Relaxed structures: Hf3Zr5C4S2O2

In Hf3Zr5C4S2O2, every Zr atom was replaced by Ti or Sn. Each began in the structure of Hf3Zr5C4S2O2, and the atoms and the lattice relaxed within its symmetry.

Hf3Zr5C4S2O2 (Pm), relaxed in PBEsol (Quantum ESPRESSO):
{"group": "Pm", "cell": {"a": 5.759, "b": 3.317, "c": 11.501, "beta": 99.71}, "sites": [["C", "1a", 0.2563, 0, 0.7697], ["C", "1a", 0.7469, 0, 0.232], ["C", "1b", 0.2414, 0.5, 0.233], ["C", "1b", 0.7569, 0.5, 0.769], ["Hf", "1a", 0.1133, 0, 0.3381], ["Hf", "1a", 0.6243, 0, 0.8742], ["Hf", "1a", 0.8895, 0, 0.6634], ["O", "1a", 0.9874, 0, 0.9983], ["O", "1b", 0.5106, 0.5, 0.9972], ["S", "1a", 0.5011, 0, 0.5003], ["S", "1b", 0.9989, 0.5, 0.5004], ["Zr", "1a", 0.3741, 0, 0.1234], ["Zr", "1b", 0.1275, 0.5, 0.8777], ["Zr", "1b", 0.3852, 0.5, 0.661], ["Zr", "1b", 0.6121, 0.5, 0.3385], ["Zr", "1b", 0.8746, 0.5, 0.1238]]}

Hf3Ti5C4S2O2 (Pm), held on the lattice of Hf3Zr5C4S2O2, relaxed in PBEsol (Quantum ESPRESSO):
{"group": "Pm", "cell": {"a": 5.759, "b": 3.317, "c": 11.501, "beta": 99.71}, "sites": [["C", "1a", 0.2507, 0, 0.7714], ["C", "1a", 0.7441, 0, 0.2304], ["C", "1b", 0.2525, 0.5, 0.226], ["C", "1b", 0.7479, 0.5, 0.7686], ["Hf", "1a", 0.1182, 0, 0.3335], ["Hf", "1a", 0.6277, 0, 0.8822], ["Hf", "1a", 0.8822, 0, 0.6599], ["O", "1a", 0.9792, 0, 0.9952], ["O", "1b", 0.5239, 0.5, 0.0056], ["S", "1a", 0.5014, 0, 0.4946], ["S", "1b", 0.0066, 0.5, 0.4995], ["Ti", "1a", 0.394, 0, 0.1337], ["Ti", "1b", 0.1086, 0.5, 0.8654], ["Ti", "1b", 0.3795, 0.5, 0.6749], ["Ti", "1b", 0.6132, 0.5, 0.3279], ["Ti", "1b", 0.8705, 0.5, 0.1313]]}
